Relaxed point defects in MgHg2Cd2Te5 (I-4m2)

Each is one defect in a periodic cell, named by the atoms that it adds and removes. Nearby atoms may have rearranged, and its site needn't be the most stable one. Unless it was free, the lattice is the bulk crystal's, which may come from another functional.

One interstitial N atom (Cd10Hg10Mg5NTe25, charge -2, atomic moments summing to 0.7 μB), relaxed in r2SCAN+rVV10:
51
Lattice="9.2116 4.6058 0 4.6058 -9.2116 0 2.3029 2.3029 -16.217" pbc="T T T"
Mg 10.904 2.229 -15.85
Mg 7.48 2.279 -15.882
N 9.179 2.258 -14.78
Te 11.311 -4.492 -14.692
Te 11.603 4.722 -14.668
Te 6.906 -4.615 -14.648
Te 11.711 -0.156 -14.635
Te 6.802 -0.146 -14.607
Cd 9.143 4.045 -13.387
Cd 9.269 0.428 -13.325
Cd 9.149 -4.48 -12.928
Cd 13.902 -0.112 -12.892
Cd 4.567 0.014 -12.903
Te 13.84 -2.584 -11.555
Te 9.202 -2.064 -11.499
Te 4.559 -2.345 -11.322
Te 4.643 2.37 -11.329
Te 9.223 2.269 -11.134
Hg 11.555 -2.273 -9.992
Hg 6.808 -6.876 -9.866
Hg 6.979 -2.228 -9.836
Hg 6.893 2.298 -9.579
Hg 11.532 2.295 -9.542
Te 6.867 -4.572 -8.195
Te 11.505 -4.497 -8.134
Te 11.555 -0.113 -8.094
Te 2.353 0.095 -8.087
Te 6.865 -0.037 -8.004
Hg 9.164 -4.59 -6.579
Hg 4.642 -4.662 -6.453
Hg 9.24 -0.012 -6.458
Hg 9.212 4.679 -6.523
Hg 4.574 -0.032 -6.333
Te 9.247 -2.343 -4.854
Te 4.555 2.38 -4.867
Te 9.334 2.357 -4.906
Te 4.494 -2.376 -4.801
Te 4.636 -6.914 -4.744
Cd 6.963 2.417 -3.407
Cd 6.884 -2.313 -3.32
Cd 6.947 -6.97 -3.083
Cd 11.505 -2.195 -3.127
Cd 2.26 -2.309 -2.996
Te 6.911 0.076 -1.92
Te 6.847 -4.55 -1.582
Te 11.579 -4.609 -1.613
Te 2.544 0.002 -1.425
Te 11.269 -0.01 -1.406
Mg 9.222 -4.613 -0.096
Mg 0.119 0.038 -0.064
Mg 4.484 -4.649 -0.046

One interstitial N atom (Cd10Hg10Mg5NTe25, atomic moments summing to 0.6 μB), loosely relaxed in r2SCAN+rVV10:
51
Lattice="9.2116 4.6058 0 4.6058 -9.2116 0 2.3029 2.3029 -16.217" pbc="T T T"
Mg 11.471 -2.142 -16.21
N 11.456 4.645 -15.832
Te 6.862 -4.734 -14.876
Te 11.462 -4.538 -14.711
Te 6.859 -0.014 -14.694
Te 11.473 0.255 -14.75
Te 11.475 5.132 -13.88
Cd 13.816 -0.075 -13.198
Cd 9.082 -4.679 -13.145
Cd 9.207 -0.045 -13.098
Cd 4.826 -0.17 -12.778
Cd 8.865 4.492 -12.779
Te 9.178 -2.368 -11.484
Te 13.705 -2.27 -11.386
Te 4.62 2.306 -11.38
Te 4.638 -2.516 -11.337
Te 9.113 2.155 -11.316
Hg 6.86 -6.922 -9.817
Hg 11.492 2.299 -9.788
Hg 6.969 -2.339 -9.731
Hg 11.412 -2.265 -9.746
Hg 6.824 2.315 -9.627
Te 2.241 -0.01 -8.166
Te 6.897 -4.653 -8.133
Te 11.475 -4.56 -8.097
Te 6.859 -0.042 -8.106
Te 11.447 0.015 -8.107
Hg 4.574 -4.639 -6.526
Hg 9.171 -4.613 -6.465
Hg 4.529 -0.04 -6.514
Hg 9.156 0.03 -6.458
Hg 9.183 4.581 -6.47
Te 4.566 -6.911 -4.854
Te 4.591 -2.333 -4.885
Te 9.148 -2.295 -4.86
Te 4.539 2.272 -4.889
Te 9.154 2.31 -4.807
Cd 6.868 -6.879 -3.226
Cd 2.308 -2.299 -3.247
Cd 6.862 -2.289 -3.208
Cd 11.457 -2.275 -3.25
Cd 6.798 2.295 -3.221
Te 6.882 -4.587 -1.571
Te 11.39 -4.583 -1.638
Te 2.303 0.008 -1.63
Te 6.853 0.011 -1.574
Te 11.494 0.016 -1.614
Mg 9.139 4.278 -0.229
Mg 9.191 0.392 -0.092
Mg 4.564 -4.636 -0.045
Mg 4.556 0.027 -0.021

One interstitial N atom (Cd20Hg20Mg10NTe50, charge -1), relaxed in r2SCAN+rVV10:
101
Lattice="13.8174 -4.6058 0 -4.6058 -13.8174 0 2.3029 2.3029 -16.217" pbc="T T T"
Mg 6.911 -11.513 -16.191
Mg 11.503 -11.533 -16.176
Mg 2.287 -11.43 -16.19
Mg 6.889 -6.87 -16.18
Mg 11.509 -6.911 -16.215
Mg 2.281 -6.74 -16.171
Mg 6.897 -2.265 -16.215
Mg 11.538 -2.303 -16.194
N 2.295 0.044 -15.97
Te 11.513 -13.961 -14.847
Te 2.285 -9.106 -14.661
Te 2.284 -4.321 -14.746
Te 6.892 0.045 -14.656
Te 6.92 -13.817 -14.638
Te 6.907 -9.195 -14.649
Te 11.508 -9.207 -14.647
Te 6.889 -4.558 -14.632
Te 11.52 -4.613 -14.637
Te 2.298 0.454 -13.981
Cd 9.313 -13.899 -13.1
Cd -0.094 -9.296 -13.105
Cd 0.041 -4.6 -13.052
Cd 4.524 -4.579 -13.061
Cd 4.602 -13.815 -13.032
Cd 4.589 -9.214 -13.021
Cd 9.21 -9.214 -12.999
Cd 9.2 -4.597 -13.01
Cd 13.67 -4.732 -12.796
Cd 4.76 -0.116 -12.815
Te -0.011 -6.946 -11.476
Te 9.246 -11.569 -11.448
Te 4.592 -11.509 -11.396
Te 4.578 -6.881 -11.428
Te 9.199 -6.905 -11.379
Te 9.222 -2.296 -11.38
Te 9.14 -16.1 -11.317
Te 0.078 -11.485 -11.326
Te 13.73 -7.045 -11.231
Te 4.658 -2.419 -11.244
Hg -2.299 -11.509 -9.803
Hg 6.943 -11.523 -9.829
Hg 11.543 -11.484 -9.785
Hg 2.252 -6.892 -9.804
Hg 6.864 -6.886 -9.779
Hg 2.283 -2.284 -9.714
Hg 2.333 -11.399 -9.646
Hg 11.409 -6.964 -9.605
Hg 6.995 -2.356 -9.647
Hg 11.477 -2.237 -9.642
Te 6.909 -9.217 -8.163
Te 2.302 -13.791 -8.117
Te 6.87 -13.74 -8.058
Te -2.29 -9.191 -8.135
Te 2.274 -4.629 -8.101
Te 11.501 -4.597 -8.066
Te 2.291 0.025 -8.095
Te 11.498 -9.272 -8.033
Te 2.341 -9.113 -8.049
Te 6.922 -4.656 -8.05
Hg -0.005 -13.826 -6.468
Hg 9.229 -13.827 -6.502
Hg -0.015 -9.169 -6.478
Hg 4.573 -4.638 -6.476
Hg 4.553 -13.758 -6.435
Hg 4.675 -9.199 -6.447
Hg 9.151 -9.244 -6.445
Hg 0.015 -4.582 -6.419
Hg 9.223 -4.624 -6.401
Hg 13.82 -4.637 -6.434
Te 0.022 -11.489 -4.853
Te 9.221 -16.104 -4.838
Te 4.576 -11.476 -4.777
Te 9.17 -11.543 -4.817
Te -0.01 -6.907 -4.801
Te 4.621 -6.914 -4.805
Te 9.194 -6.938 -4.808
Te 0 -2.302 -4.772
Te 4.613 -2.318 -4.848
Te 9.178 -2.27 -4.836
Cd 6.892 -16.042 -3.246
Cd 2.261 -11.51 -3.15
Cd 6.889 -11.495 -3.166
Cd 11.479 -11.513 -3.199
Cd -2.271 -11.449 -3.219
Cd 2.308 -6.933 -3.2
Cd 6.91 -6.879 -3.159
Cd 2.341 -2.296 -3.165
Cd 6.891 -2.291 -3.188
Cd 11.482 -6.899 -3.145
Te -2.226 -13.752 -1.627
Te 11.471 -9.229 -1.578
Te 2.339 -4.63 -1.595
Te 11.439 -4.529 -1.64
Te 2.297 -13.82 -1.527
Te 6.898 -13.794 -1.536
Te -2.314 -9.183 -1.53
Te 2.28 -9.202 -1.514
Te 6.882 -9.19 -1.527
Te 6.917 -4.582 -1.525
Mg -0.005 -0.357 -0.235
Mg 0.002 -4.164 -0.102

One interstitial N atom (Cd20Hg20Mg10NTe50, charge +1, atomic moments summing to 1.3 μB), relaxed in r2SCAN+rVV10:
101
Lattice="13.8174 -4.6058 0 -4.6058 -13.8174 0 2.3029 2.3029 -16.217" pbc="T T T"
Mg 11.498 -16.107 -16.176
Mg 2.299 -11.498 -16.201
Mg 6.903 -11.493 -16.201
Mg 11.527 -11.503 -16.177
Mg 2.401 -6.893 -16.194
Mg 11.42 -2.286 -16.183
Mg 11.903 -6.898 -16.07
Mg 1.917 -2.295 -16.064
Te 6.918 -9.184 -14.655
Te 6.908 -4.588 -14.679
Te 6.895 0.009 -14.661
Te 6.906 -13.796 -14.645
Te 11.519 -13.805 -14.625
Te 2.305 -9.195 -14.649
Te 11.55 -9.227 -14.601
Te 2.287 -4.627 -14.603
Te 11.538 -4.564 -14.607
Te 2.272 0.038 -14.604
Cd 4.594 -13.82 -13.018
Cd 9.205 -13.794 -12.998
Cd 0.015 -9.206 -12.996
Cd 4.609 -9.189 -13.011
Cd 9.208 -9.184 -13.01
Cd 4.627 -4.596 -13.015
Cd 9.196 -4.595 -13.024
Cd 4.609 0.004 -13.011
Cd 0.009 -4.664 -12.932
Cd 13.817 -4.527 -12.938
Te 0.027 -11.513 -11.381
Te 4.615 -11.507 -11.403
Te 9.199 -11.486 -11.377
Te 4.622 -6.895 -11.381
Te 9.213 -6.887 -11.379
Te 13.836 -6.898 -11.387
Te 4.605 -2.296 -11.386
Te 9.19 -2.298 -11.387
Te 9.208 -16.06 -11.324
Te 0.014 -6.948 -11.312
Hg -2.266 -11.511 -9.75
Hg 11.534 -6.882 -9.773
Hg 2.334 -11.553 -9.746
Hg 6.898 -11.487 -9.74
Hg 11.485 -11.534 -9.742
Hg 2.344 -6.893 -9.719
Hg 6.923 -6.926 -9.733
Hg 2.305 -2.329 -9.742
Hg 6.895 -2.269 -9.74
Hg 11.475 -2.294 -9.74
Te 2.299 -13.817 -8.065
Te 6.842 -13.804 -8.117
Te 11.508 -13.826 -8.096
Te 2.38 -9.232 -8.123
Te 6.882 -9.204 -8.077
Te 11.514 -9.199 -8.139
Te 2.332 -4.606 -8.074
Te 6.85 -4.594 -8.129
Te 11.511 -4.596 -8.109
Te 2.366 -0.001 -8.127
Hg 9.151 -13.91 -6.554
Hg 0.057 -9.295 -6.584
Hg 9.159 -4.509 -6.562
Hg 13.868 -4.524 -6.571
Hg 9.231 -9.204 -6.523
Hg -0.022 -4.611 -6.521
Hg 0.006 -13.828 -6.402
Hg 4.584 -13.791 -6.407
Hg 4.602 -9.195 -6.383
Hg 4.618 -4.621 -6.398
Te 9.138 -11.554 -4.914
Te 0.088 -6.957 -4.915
Te 9.113 -6.857 -4.911
Te 0.063 -2.26 -4.917
Te 9.206 -16.128 -4.806
Te 0.006 -11.502 -4.806
Te 4.648 -11.498 -4.759
Te 4.566 -2.316 -4.769
Te 9.197 -2.3 -4.801
Te 4.606 -6.903 -4.735
Cd 11.518 -12.083 -3.594
Cd 11.498 -6.344 -3.587
Cd 6.898 -16.053 -3.183
Cd -2.301 -11.583 -3.181
Cd 2.311 -11.499 -3.178
Cd 6.891 -2.302 -3.17
Cd 6.943 -11.455 -3.11
Cd 2.282 -6.88 -3.112
Cd 6.918 -6.926 -3.102
Cd 2.267 -2.358 -3.124
Te 11.534 -9.212 -2.542
Te -2.327 -13.848 -1.526
Te 2.297 -13.808 -1.547
Te 6.928 -13.785 -1.522
Te -2.259 -9.275 -1.506
Te 2.407 -9.208 -1.523
Te 2.017 -4.613 -1.453
Te 6.808 -4.593 -1.518
Te 11.467 -4.536 -1.502
Te 7.197 -9.196 -1.445
N 11.516 -9.203 -0.601
Mg 4.77 -9.197 -0.008
Mg 4.442 -4.585 -0.013
